Relaxed point defects in Sn4Se3S (Pm)

Each is one defect in a periodic cell, named by the atoms that it adds and removes. Nearby atoms may have rearranged, and its site needn't be the most stable one. Unless it was free, the lattice is the bulk crystal's, which may come from another functional.

One interstitial Sn atom (S6Se18Sn25, charge +3, atomic moments summing to 0.7 μB), loosely relaxed in r2SCAN+rVV10:
49
Lattice="-9.1179 -4.0788 0.0006 -9.1179 8.1577 0.0006 4.5884 0 -11.4255" pbc="T T T"
Sn 4.455 -0.052 -11.422
Sn -4.218 4.032 -11.405
Sn -4.625 -0.066 -11.322
S -2.83 1.935 -11.17
Sn -10 4.03 -11.207
S -2.658 -2.259 -11.118
S -7 1.427 -11.077
S 1.796 1.906 -11.148
S -2.696 6.169 -11.147
S -7.258 6.347 -11.117
Se -9.555 -0.066 -8.703
Se -0.431 -0.034 -8.687
Se -4.97 4.057 -8.741
Se -4.868 -0.147 -8.598
Se -14.129 4.027 -8.646
Se -9.511 3.967 -8.618
Sn -6.936 -2.055 -8.523
Sn -2.346 2.024 -8.479
Sn -6.948 6.117 -8.517
Sn -2.324 -2.014 -8.437
Sn -11.469 1.945 -8.435
Sn -6.773 1.953 -8.425
Sn -12.784 4.098 -5.925
Sn -8.077 0.008 -5.714
Sn 1.078 0.036 -5.673
Sn -3.507 0.045 -5.637
Se -9.986 2.152 -5.562
Sn -8.036 4.136 -5.616
Sn -3.48 4.073 -5.646
Se -5.473 -1.919 -5.495
Se -5.427 2.13 -5.481
Se -0.848 2.104 -5.483
Se -5.438 6.144 -5.487
Se -9.963 6.205 -5.502
Se -12.318 4.356 -3.057
Se -12.15 0.097 -2.898
Se -3.086 0.147 -2.88
Se -7.757 0.178 -2.908
Sn -10.121 1.992 -2.913
Se -16.728 4.176 -2.885
Sn -5.705 -1.945 -2.781
Sn -14.779 2.12 -2.768
Se -7.643 4.211 -2.833
Sn -10.248 6.31 -2.824
Sn -10.242 -1.976 -2.739
Sn -5.762 2.114 -2.741
Sn -11.673 3.875 -0.553
Sn -4.611 -0.008 -0.037
Sn -4.513 3.868 -0.036

One interstitial Sn atom (S6Se18Sn25, charge +1, atomic moments summing to 0.6 μB), loosely relaxed in r2SCAN+rVV10:
49
Lattice="-9.1179 -4.0788 0.0006 -9.1179 8.1577 0.0006 4.5884 0 -11.4255" pbc="T T T"
Sn -4.626 -0.039 -11.415
Sn -0.057 -0.001 -11.412
Sn 4.335 0.078 -11.359
Sn -10.158 4.119 -11.369
S -2.711 -2.061 -11.059
S -7.142 1.364 -11.08
S -2.769 1.811 -11.122
S 1.663 1.983 -11.132
S -2.845 6.294 -11.139
S -7.087 6.613 -11.121
Se -5.08 4.037 -8.788
Se -9.688 -0.001 -8.708
Se -0.446 -0.004 -8.656
Se -9.603 4.02 -8.705
Se -4.946 -0.122 -8.644
Se -14.142 4.121 -8.594
Sn -6.961 6.197 -8.551
Sn -7.009 -1.992 -8.519
Sn -2.37 -1.986 -8.455
Sn -6.895 1.916 -8.505
Sn -2.43 2.031 -8.511
Sn -11.591 2.055 -8.494
Sn -12.657 4.062 -5.797
Sn -8 -0.042 -5.676
Sn -3.424 -0.005 -5.664
Sn 1.114 0.013 -5.664
Sn -7.976 4.054 -5.698
Sn -3.458 4.06 -5.688
Se -5.361 -1.992 -5.477
Se -9.899 2.061 -5.533
Se -5.368 2.068 -5.514
Se -0.819 2.087 -5.494
Se -9.89 6.135 -5.497
Se -5.401 6.138 -5.5
Se -12.081 4.152 -2.955
Se -12.177 0.076 -2.924
Se -7.571 0.053 -2.907
Se -3.022 0.059 -2.91
Se -7.563 4.137 -2.911
Se -16.723 4.18 -2.895
Sn -5.617 -1.989 -2.76
Sn -10.163 2.014 -2.839
Sn -5.631 2.047 -2.777
Sn -14.769 2.087 -2.774
Sn -10.137 6.2 -2.798
Sn -10.231 -1.995 -2.747
Sn -11.774 3.985 -0.198
Sn -8.756 3.979 -0.082
Sn -4.656 3.915 -0.001

S in place of one Sn atom (S7Se18Sn23, charge +2), loosely relaxed in r2SCAN+rVV10:
48
Lattice="-9.1179 -4.0788 0.0006 -9.1179 8.1577 0.0006 4.5884 0 -11.4255" pbc="T T T"
S -7.263 1.87 -11.282
Sn -4.603 7.885 -11.342
S 1.78 1.921 -11.154
S -2.712 1.92 -11.129
S -2.763 5.99 -11.119
S -7.147 6.071 -11.121
S -2.559 -2.063 -10.981
S -2.121 -1.842 -8.979
Sn -6.874 2.145 -8.853
Se -0.5 -0.205 -8.664
Sn -6.987 -2.112 -8.561
Se -9.519 -0.135 -8.64
Se -5.263 0.039 -8.601
Se -9.057 3.665 -8.595
Se -5.001 3.978 -8.602
Se -14.028 4.095 -8.609
Sn -11.343 2.025 -8.521
Sn -2.379 1.982 -8.506
Sn -6.858 6.178 -8.456
Sn -3.644 0.048 -5.737
Sn -12.693 4.119 -5.691
Sn -8.179 0.005 -5.643
Sn 0.954 0.027 -5.576
Sn -8.148 4.144 -5.607
Sn -3.618 4.126 -5.61
Se -5.521 -1.97 -5.48
Se -5.57 2.146 -5.46
Se -10.103 6.205 -5.475
Se -10.056 2.12 -5.442
Se -0.966 2.113 -5.433
Se -5.493 6.226 -5.4
Se -3.167 0.123 -2.894
Se -12.243 4.214 -2.853
Se -7.699 -3.926 -2.811
Sn -5.731 -1.976 -2.784
Se -12.272 0.133 -2.845
Se -7.695 0.104 -2.818
Se -7.709 4.221 -2.802
Sn -10.378 -1.953 -2.692
Sn -10.319 2.107 -2.733
Sn -5.794 2.133 -2.734
Sn -14.923 2.155 -2.656
Sn -10.342 6.221 -2.749
Sn -4.42 -0.122 -0.152
Sn -8.955 -0.093 -0.088
Sn -13.468 4.024 -0.108
Sn -9.022 3.952 -0.067
Sn -4.581 3.912 -0.034

S in place of one Sn atom (S7Se18Sn23, charge +1, atomic moments summing to 0.7 μB), loosely relaxed in r2SCAN+rVV10:
48
Lattice="-9.1179 -4.0788 0.0006 -9.1179 8.1577 0.0006 4.5884 0 -11.4255" pbc="T T T"
Sn -8.939 3.973 -11.411
Sn -4.613 7.881 -11.332
S -7.267 1.89 -11.16
S 1.808 1.914 -11.173
S -2.737 1.901 -11.148
S -7.159 6.04 -11.144
S -2.78 5.98 -11.142
S -2.588 -1.986 -10.959
S -2.134 -1.756 -8.978
Se -0.465 -0.162 -8.711
Se -9.533 -0.131 -8.65
Sn -6.94 -2.118 -8.583
Se -5.127 -0.088 -8.65
Sn -6.936 2.038 -8.59
Se -9.264 3.819 -8.632
Se -14.03 4.04 -8.612
Se -4.977 3.955 -8.632
Sn -11.376 2.038 -8.534
Sn -2.377 2.013 -8.54
Sn -6.853 6.1 -8.488
Sn -3.631 0.037 -5.768
Sn -8.151 0.021 -5.656
Sn -12.659 4.102 -5.671
Sn 0.964 0.03 -5.591
Sn -8.155 4.133 -5.645
Sn -3.603 4.127 -5.638
Se -5.504 -1.975 -5.506
Se -10.045 2.119 -5.451
Se -5.526 2.136 -5.467
Se -10.09 6.207 -5.493
Se -0.946 2.12 -5.442
Se -5.484 6.224 -5.403
Se -7.686 0.11 -2.853
Se -3.147 0.134 -2.912
Se -12.24 4.206 -2.864
Se -7.688 -3.92 -2.818
Sn -5.728 -1.959 -2.791
Se -12.261 0.139 -2.848
Se -7.71 4.226 -2.844
Sn -10.341 6.216 -2.767
Sn -10.354 -1.942 -2.698
Sn -10.317 2.118 -2.716
Sn -5.794 2.136 -2.734
Sn -14.921 2.15 -2.654
Sn -4.398 -0.113 -0.172
Sn -9.069 -0.069 -0.017
Sn -9.068 3.933 -0.015
Sn -4.521 3.96 -0.01

Se in place of one Sn atom (S6Se19Sn23, charge +2), loosely relaxed in r2SCAN+rVV10:
48
Lattice="-9.1179 -4.0788 0.0006 -9.1179 8.1577 0.0006 4.5884 0 -11.4255" pbc="T T T"
Sn -8.891 -0.162 -11.372
Sn -4.418 -0.14 -11.385
Sn -8.976 3.949 -11.357
Sn -4.378 7.976 -11.394
S 1.954 1.837 -11.258
S -2.65 -2.209 -11.243
S -7.177 1.895 -11.229
S -2.638 1.868 -11.207
S -7.215 5.933 -11.238
S -2.586 5.933 -11.207
Se -0.293 -0.158 -8.7
Se -4.85 -0.132 -8.67
Se -9.386 3.965 -8.664
Se -4.817 3.951 -8.676
Sn -6.753 -2.179 -8.61
Sn -2.251 -2.123 -8.574
Se -9.243 -0.197 -8.578
Sn -2.18 1.941 -8.592
Sn -6.765 1.987 -8.588
Se -13.84 3.911 -8.624
Sn -6.722 6.046 -8.614
Sn -11.284 1.934 -8.531
Sn 0.88 0.004 -5.761
Sn -3.746 0.045 -5.704
Sn -8.089 4.188 -5.672
Sn -3.578 4.172 -5.692
Se -6.021 -1.577 -5.56
Sn -8.267 -0.038 -5.494
Se -9.89 2.118 -5.525
Se -5.511 2.226 -5.486
Se -1.009 2.18 -5.472
Se -10.124 6.149 -5.522
Se -5.505 6.352 -5.461
Se -12.972 4.026 -5.386
Se -12.436 4.305 -3.025
Se -7.86 -3.92 -2.911
Se -12.342 0.213 -2.884
Se -3.195 0.152 -2.925
Se -7.856 0.294 -2.858
Se -7.719 4.25 -2.906
Sn -10.351 6.302 -2.784
Sn -5.785 2.206 -2.695
Sn -10.464 -1.906 -2.609
Sn -6.024 -1.866 -2.627
Sn -10.456 2.2 -2.641
Sn -15.043 2.216 -2.526
Sn -4.419 -0.158 -0.045
Sn -8.949 3.93 -0.005

Se in place of one Sn atom (S6Se19Sn23, charge +1, atomic moments summing to 0.7 μB), relaxed in r2SCAN+rVV10:
48
Lattice="-9.1179 -4.0788 0.0006 -9.1179 8.1577 0.0006 4.5884 0 -11.4255" pbc="T T T"
Sn -4.427 8.016 -11.411
Sn -9.019 3.953 -11.348
S -2.699 -2.19 -11.197
S -7.251 1.92 -11.177
S -2.683 1.888 -11.18
S 1.878 1.875 -11.218
S -7.261 5.95 -11.214
S -2.659 5.972 -11.202
Se -9.406 -0.152 -8.659
Se -4.924 -0.119 -8.672
Se -0.373 -0.142 -8.695
Se -4.893 3.96 -8.678
Sn -6.816 -2.156 -8.588
Sn -6.839 1.976 -8.551
Sn -2.253 1.955 -8.564
Se -13.948 3.943 -8.649
Se -9.462 3.972 -8.647
Sn -6.79 6.048 -8.597
Sn -2.328 -2.113 -8.55
Sn -11.368 1.943 -8.538
Sn 0.92 0.035 -5.765
Sn -3.706 0.052 -5.721
Sn -3.52 4.133 -5.693
Sn -8.133 4.195 -5.669
Sn -8.124 0.03 -5.644
Se -5.808 -1.689 -5.481
Se -9.928 2.177 -5.458
Se -5.474 2.221 -5.455
Se -0.906 2.165 -5.462
Se -10.099 6.199 -5.507
Se -12.89 3.904 -5.379
Se -5.422 6.265 -5.424
Se -12.341 4.231 -3.037
Se -7.765 -3.943 -2.913
Se -12.222 0.179 -2.895
Se -7.76 0.237 -2.873
Se -3.144 0.153 -2.91
Se -7.678 4.252 -2.894
Sn -10.332 6.303 -2.777
Sn -10.38 -1.913 -2.656
Sn -5.898 -1.878 -2.72
Sn -10.318 2.163 -2.701
Sn -5.773 2.187 -2.688
Sn -15.016 2.208 -2.492
Sn -4.46 -0.136 -0.056
Sn -9.018 -0.132 -0.007
Sn -9.003 3.931 -0.026
Sn -4.431 3.945 -0.001

Sn in place of one S atom (S5Se18Sn25, charge -2), relaxed in r2SCAN+rVV10:
48
Lattice="-9.1179 -4.0788 0.0006 -9.1179 8.1577 0.0006 4.5884 0 -11.4255" pbc="T T T"
Sn -2.608 -2.167 -11.35
Sn -0.069 -0.093 -11.332
Sn -9.277 4.034 -11.316
S -7.261 1.916 -11.195
S -2.799 2.008 -11.152
S 1.874 1.965 -11.2
S -2.766 5.952 -11.152
S -7.516 6.022 -11.12
Se -9.552 -0.067 -8.701
Se -4.974 -0.05 -8.702
Se -14.159 3.96 -8.706
Se -5.048 4.034 -8.686
Sn -6.884 -2.06 -8.582
Se -0.427 -0.011 -8.588
Sn -6.932 1.995 -8.62
Sn -2.396 2.055 -8.563
Se -9.57 3.985 -8.568
Sn -2.354 -2.019 -8.458
Sn -11.5 1.986 -8.537
Sn -7.005 6.109 -8.541
Sn -3.491 -0.06 -5.686
Sn -8.062 0.038 -5.72
Sn 1.095 -0.01 -5.7
Sn -8.099 4.097 -5.664
Sn -3.48 4.087 -5.679
Se -5.454 -1.97 -5.591
Sn -12.638 4.138 -5.643
Se -10.023 2.121 -5.455
Se -5.38 2.106 -5.461
Se -0.805 2.091 -5.443
Se -9.963 6.196 -5.433
Se -5.381 6.152 -5.447
Se -7.688 0.194 -2.981
Se -12.165 0.068 -2.913
Se -3.042 0.095 -2.885
Se -16.745 4.159 -2.949
Se -12.293 4.215 -2.852
Se -7.635 4.179 -2.879
Sn -10.243 -2.001 -2.679
Sn -14.82 2.112 -2.694
Sn -10.305 2.109 -2.655
Sn -5.726 2.117 -2.721
Sn -5.797 -1.903 -2.64
Sn -10.307 6.189 -2.624
Sn -13.534 -0.086 -0.032
Sn -9.207 0.008 -0.038
Sn -9.09 3.993 -0.008
Sn -9.146 7.939 -0.016

Sn in place of one S atom (S5Se18Sn25, charge -1, atomic moments summing to 0.6 μB), relaxed in r2SCAN+rVV10:
48
Lattice="-9.1179 -4.0788 0.0006 -9.1179 8.1577 0.0006 4.5884 0 -11.4255" pbc="T T T"
Sn -2.653 -2.154 -11.291
Sn -0.045 -0.094 -11.328
Sn -9.252 4.034 -11.313
S -7.288 1.944 -11.201
S -2.797 2.008 -11.16
S 1.809 1.951 -11.19
S -2.758 5.949 -11.166
S -7.484 6.027 -11.128
Se -9.562 -0.061 -8.699
Se -4.966 -0.054 -8.716
Se -14.137 3.984 -8.745
Se -5.025 4.035 -8.686
Sn -6.884 -2.047 -8.595
Se -0.406 0.01 -8.59
Sn -6.912 1.996 -8.614
Sn -2.399 2.056 -8.564
Se -9.54 3.965 -8.57
Sn -11.504 1.993 -8.548
Sn -6.968 6.112 -8.548
Sn -2.224 -2.029 -8.386
Sn -8.093 0.046 -5.72
Sn 1.079 -0.008 -5.683
Sn -8.092 4.094 -5.651
Sn -3.487 4.083 -5.67
Sn -3.484 -0.009 -5.648
Sn -12.611 4.11 -5.642
Se -5.44 -1.968 -5.51
Se -10.029 2.126 -5.465
Se -5.4 2.102 -5.455
Se -5.381 6.163 -5.468
Se -0.826 2.087 -5.444
Se -9.989 6.193 -5.447
Se -7.682 0.155 -2.968
Se -12.176 0.069 -2.903
Se -3.083 0.081 -2.862
Se -16.75 4.15 -2.94
Se -12.304 4.203 -2.85
Se -7.65 4.185 -2.888
Sn -10.256 -1.99 -2.684
Sn -5.77 -1.936 -2.732
Sn -14.817 2.097 -2.711
Sn -10.33 2.111 -2.661
Sn -5.747 2.123 -2.709
Sn -10.324 6.178 -2.644
Sn -9.132 7.892 -0.072
Sn -13.576 -0.066 -0.031
Sn -9.204 0.045 -0.049
Sn -9.096 3.987 -0.008

Sn in place of one Se atom (S6Se17Sn25, charge -2), relaxed in r2SCAN+rVV10:
48
Lattice="-9.1179 -4.0788 0.0006 -9.1179 8.1577 0.0006 4.5884 0 -11.4255" pbc="T T T"
S -2.728 -2.138 -11.172
S -2.811 1.981 -11.151
S 1.764 1.963 -11.175
S -2.834 6.028 -11.151
S -7.331 1.872 -11.097
S -7.368 6.033 -11.13
Se -9.611 -0.061 -8.68
Se -4.993 -0.06 -8.678
Se -0.476 -0.031 -8.69
Se -14.157 4.014 -8.729
Se -5.062 4.024 -8.68
Sn -6.927 -2.053 -8.57
Sn -2.378 -2.075 -8.561
Sn -2.41 2.032 -8.553
Se -9.548 4.019 -8.569
Sn -6.969 2.014 -8.519
Sn -11.522 2.093 -8.527
Sn -6.985 6.129 -8.542
Sn -3.502 0.045 -5.677
Sn 1.114 0.017 -5.659
Sn -12.588 4.06 -5.677
Sn -8.125 4.101 -5.657
Sn -3.499 4.069 -5.667
Sn -8.05 0.039 -5.609
Se -5.379 -1.962 -5.522
Se -5.419 6.142 -5.546
Se -9.987 2.075 -5.415
Se -5.435 2.106 -5.431
Se -0.808 2.091 -5.448
Se -9.948 6.238 -5.435
Se -12.191 0.054 -2.908
Se -7.65 0.08 -2.866
Se -3.082 0.156 -2.894
Se -16.613 4.181 -2.91
Se -7.732 4.188 -2.859
Sn -5.566 -1.996 -2.782
Sn -14.718 2.128 -2.816
Sn -12.265 4.178 -2.78
Sn -10.293 -1.964 -2.706
Sn -5.828 2.128 -2.685
Sn -10.271 6.237 -2.688
Sn -10.226 2.075 -2.642
Sn -9.091 -0.066 -0.055
Sn -13.627 3.939 -0.103
Sn -9.082 8.076 -0.096
Sn -4.558 -0.102 -0.027
Sn -9.148 4.015 -0.017
Sn -4.561 3.991 -0.004

Sn in place of one Se atom (S6Se17Sn25, charge -1, atomic moments summing to 0.6 μB), relaxed in r2SCAN+rVV10:
48
Lattice="-9.1179 -4.0788 0.0006 -9.1179 8.1577 0.0006 4.5884 0 -11.4255" pbc="T T T"
S -2.687 -2.134 -11.187
S -2.79 1.977 -11.162
S 1.769 1.964 -11.171
S -2.78 6.049 -11.177
S -7.34 1.914 -11.106
S -7.36 6.044 -11.129
Se -4.981 -0.06 -8.686
Se -9.597 -0.049 -8.678
Se -0.47 -0.038 -8.671
Se -14.127 4.025 -8.725
Se -9.556 4.025 -8.65
Se -5.031 4.03 -8.684
Sn -2.39 -2.053 -8.573
Sn -6.929 -2.043 -8.577
Sn -2.403 2.037 -8.561
Sn -11.528 2.066 -8.563
Sn -6.927 2.007 -8.516
Sn -6.952 6.135 -8.54
Sn -12.726 4.07 -5.754
Sn -3.499 0.03 -5.673
Sn 1.067 0.002 -5.652
Sn -3.498 4.07 -5.671
Sn -8.085 0.041 -5.625
Sn -8.118 4.078 -5.618
Se -5.42 -1.945 -5.533
Se -0.838 2.089 -5.451
Se -5.451 6.12 -5.546
Se -10.001 2.082 -5.381
Se -5.421 2.096 -5.43
Se -9.968 6.2 -5.386
Se -12.2 0.046 -2.899
Se -7.637 0.061 -2.866
Se -3.085 0.148 -2.887
Se -16.637 4.18 -2.9
Se -7.661 4.185 -2.859
Sn -5.588 -1.994 -2.797
Sn -14.75 2.119 -2.82
Sn -12.256 4.169 -2.834
Sn -10.294 -1.968 -2.709
Sn -5.792 2.099 -2.683
Sn -10.269 2.034 -2.608
Sn -10.3 6.274 -2.617
Sn -9.054 -0.073 -0.067
Sn -9.054 8.09 -0.088
Sn -4.569 -0.079 -0.012
Sn -13.623 3.985 -0.004
Sn -9.114 4.011 -0.021
Sn -4.554 3.991 -0.008
